Relaxed surfaces of YNiSn3 (Cmmm)

Miller indices refer to the conventional cell with roughly a = 4.4 Å, b = 23.5 Å, c = 4.3 Å. A slab's termination, or an adsorbate's site, needn't be the most stable one. Unless it was free, the lattice is the bulk crystal's, which may come from another functional.

A (110) slab (4 Ni, 12 Sn and 4 Y atoms), relaxed in RPBE with the first 8 atoms held:
20
Lattice="4.4538 0 0 0 12.2417 0 0 0 23.6614" pbc="T T F"
Y 0 9.089 10.357
Sn 2.227 6.316 10.878
Ni 2.227 3.9 11.333
Sn 0 2.685 11.562
Sn 0 12.069 12.1
Ni 2.227 10.854 12.328
Sn 2.227 8.437 12.783
Y 0 5.665 13.305
Sn 0 10.106 7.29
Sn 2.227 7.192 8.072
Ni 2.227 9.69 8.338
Sn 2.227 2.403 9.129
Y 0 4.834 9.171
Sn 2.227 11.737 9.767
Sn 2.227 3.016 13.894
Sn 2.227 0.109 14.532
Y 0 9.92 14.491
Ni 2.227 5.064 15.323
Sn 2.227 7.562 15.589
Sn 0 4.647 16.371

A (110) slab (4 Ni, 12 Sn and 4 Y atoms), relaxed in RPBE with the first 12 atoms held:
20
Lattice="4.4538 0 0 0 12.2417 0 0 0 23.6614" pbc="T T F"
Sn 0 10.106 6.04
Sn 2.227 7.192 6.822
Ni 2.227 9.69 7.088
Sn 2.227 2.403 7.879
Y 0 4.834 7.921
Sn 2.227 11.737 8.517
Y 0 9.089 9.107
Sn 2.227 6.316 9.628
Ni 2.227 3.9 10.083
Sn 0 2.685 10.312
Sn 0 12.069 10.85
Ni 2.227 10.854 11.078
Sn 2.227 8.387 11.566
Y 0 5.736 11.99
Sn 2.227 3.029 12.633
Y 0 9.919 13.228
Sn 2.227 0.115 13.279
Ni 2.227 5.083 14.04
Sn 2.227 7.568 14.373
Sn 0 4.67 15.079

A (110) slab with H added as an adsorbate (1 H, 8 Ni, 24 Sn and 8 Y atoms), relaxed in RPBE with the first 24 atoms held:
41
Lattice="8.9076 0 0 0 12.2417 0 0 0 23.6614" pbc="T T F"
Sn 0 10.106 6.04
Sn 4.454 10.106 6.04
Sn 2.227 7.192 6.822
Sn 6.681 7.192 6.822
Ni 2.227 9.69 7.088
Ni 6.681 9.69 7.088
Sn 2.227 2.403 7.879
Sn 6.681 2.403 7.879
Y 0 4.834 7.921
Y 4.454 4.834 7.921
Sn 2.227 11.737 8.517
Sn 6.681 11.737 8.517
Y 0 9.089 9.107
Y 4.454 9.089 9.107
Sn 2.227 6.316 9.628
Sn 6.681 6.316 9.628
Ni 2.227 3.9 10.083
Ni 6.681 3.9 10.083
Sn 0 2.685 10.312
Sn 4.454 2.685 10.312
Sn 0 12.069 10.85
Sn 4.454 12.069 10.85
Ni 2.227 10.854 11.078
Ni 6.681 10.854 11.078
Sn 6.688 8.372 11.582
Sn 2.217 8.364 11.653
Y 4.492 5.699 11.919
Y 8.864 5.694 11.997
Sn 6.671 3 12.61
Sn 2.207 3.087 12.645
Y 8.884 9.938 13.191
Y 4.488 9.997 13.204
Sn 6.758 0.12 13.292
Sn 2.131 0.157 13.278
Ni 6.555 5.039 14.03
Ni 2.008 5.181 14.101
H 0.787 6.141 14.118
Sn 2.951 7.534 14.44
Sn 6.391 7.523 14.391
Sn 4.293 4.495 14.989
Sn 8.732 4.333 15.085

A (110) slab with H added as an adsorbate (1 H, 8 Ni, 24 Sn and 8 Y atoms), relaxed in RPBE with the first 24 atoms held:
41
Lattice="8.9076 0 0 0 12.2417 0 0 0 23.6614" pbc="T T F"
Sn 0 10.106 6.04
Sn 4.454 10.106 6.04
Sn 2.227 7.192 6.822
Sn 6.681 7.192 6.822
Ni 2.227 9.69 7.088
Ni 6.681 9.69 7.088
Sn 2.227 2.403 7.879
Sn 6.681 2.403 7.879
Y 0 4.834 7.921
Y 4.454 4.834 7.921
Sn 2.227 11.737 8.517
Sn 6.681 11.737 8.517
Y 0 9.089 9.107
Y 4.454 9.089 9.107
Sn 2.227 6.316 9.628
Sn 6.681 6.316 9.628
Ni 2.227 3.9 10.083
Ni 6.681 3.9 10.083
Sn 0 2.685 10.312
Sn 4.454 2.685 10.312
Sn 0 12.069 10.85
Sn 4.454 12.069 10.85
Ni 2.227 10.854 11.078
Ni 6.681 10.854 11.078
Sn 2.21 8.382 11.564
Sn 6.673 8.385 11.573
Y 4.447 5.738 11.991
Y 8.898 5.764 12.005
Sn 2.164 3.04 12.637
Sn 6.705 3.04 12.631
Y -0.001 9.938 13.241
Y 4.433 9.904 13.221
Sn 2.278 0.101 13.323
Sn 6.557 0.124 13.258
H 0.403 11.979 13.948
Ni 2.215 5.073 14.062
Ni 6.67 5.08 14.054
Sn 2.252 7.566 14.376
Sn 6.625 7.568 14.384
Sn 4.445 4.677 15.07
Sn 8.893 4.715 15.09

A (110) slab (8 Ni, 24 Sn and 8 Y atoms), relaxed in RPBE with the first 24 atoms held:
40
Lattice="8.9076 0 0 0 12.2417 0 0 0 23.6614" pbc="T T F"
Sn 0 10.106 6.04
Sn 4.454 10.106 6.04
Sn 2.227 7.192 6.822
Sn 6.681 7.192 6.822
Ni 2.227 9.69 7.088
Ni 6.681 9.69 7.088
Sn 2.227 2.403 7.879
Sn 6.681 2.403 7.879
Y 0 4.834 7.921
Y 4.454 4.834 7.921
Sn 2.227 11.737 8.517
Sn 6.681 11.737 8.517
Y 0 9.089 9.107
Y 4.454 9.089 9.107
Sn 2.227 6.316 9.628
Sn 6.681 6.316 9.628
Ni 2.227 3.9 10.083
Ni 6.681 3.9 10.083
Sn 0 2.685 10.312
Sn 4.454 2.685 10.312
Sn 0 12.069 10.85
Sn 4.454 12.069 10.85
Ni 2.227 10.854 11.078
Ni 6.681 10.854 11.078
Sn 2.226 8.383 11.565
Sn 6.68 8.383 11.565
Y 0.001 5.739 11.992
Y 4.456 5.745 11.981
Sn 2.228 3.03 12.635
Sn 6.674 3.027 12.634
Y 4.451 9.918 13.218
Y 8.906 9.908 13.222
Sn 2.202 0.123 13.271
Sn 6.701 0.121 13.275
Ni 2.201 5.077 14.048
Ni 6.665 5.074 14.048
Sn 2.261 7.568 14.375
Sn 6.635 7.565 14.375
Sn 4.433 4.678 15.061
Sn 8.887 4.69 15.078

A (110) slab (8 Ni, 24 Sn and 8 Y atoms), relaxed in RPBE with the first 24 atoms held:
40
Lattice="8.9076 0 0 0 12.2417 0 0 0 23.6614" pbc="T T F"
Sn 0 10.106 6.04
Sn 4.454 10.106 6.04
Sn 2.227 7.192 6.822
Sn 6.681 7.192 6.822
Ni 2.227 9.69 7.088
Ni 6.681 9.69 7.088
Sn 2.227 2.403 7.879
Sn 6.681 2.403 7.879
Y 0 4.834 7.921
Y 4.454 4.834 7.921
Sn 2.227 11.737 8.517
Sn 6.681 11.737 8.517
Y 0 9.089 9.107
Y 4.454 9.089 9.107
Sn 2.227 6.316 9.628
Sn 6.681 6.316 9.628
Ni 2.227 3.9 10.083
Ni 6.681 3.9 10.083
Sn 0 2.685 10.312
Sn 4.454 2.685 10.312
Sn 0 12.069 10.85
Sn 4.454 12.069 10.85
Ni 2.227 10.854 11.078
Ni 6.681 10.854 11.078
Sn 2.227 8.379 11.569
Sn 6.681 8.379 11.569
Y 0 5.723 12.006
Y 4.454 5.741 11.955
Sn 2.225 3.034 12.629
Sn 6.683 3.034 12.629
Y 0 9.902 13.213
Y 4.454 9.933 13.216
Sn 2.167 0.128 13.274
Sn 6.741 0.128 13.274
Ni 2.208 5.083 14.048
Ni 6.701 5.083 14.048
Sn 2.398 7.565 14.374
Sn 6.51 7.565 14.374
Sn 4.455 4.648 15.032
Sn 0.001 4.696 15.098
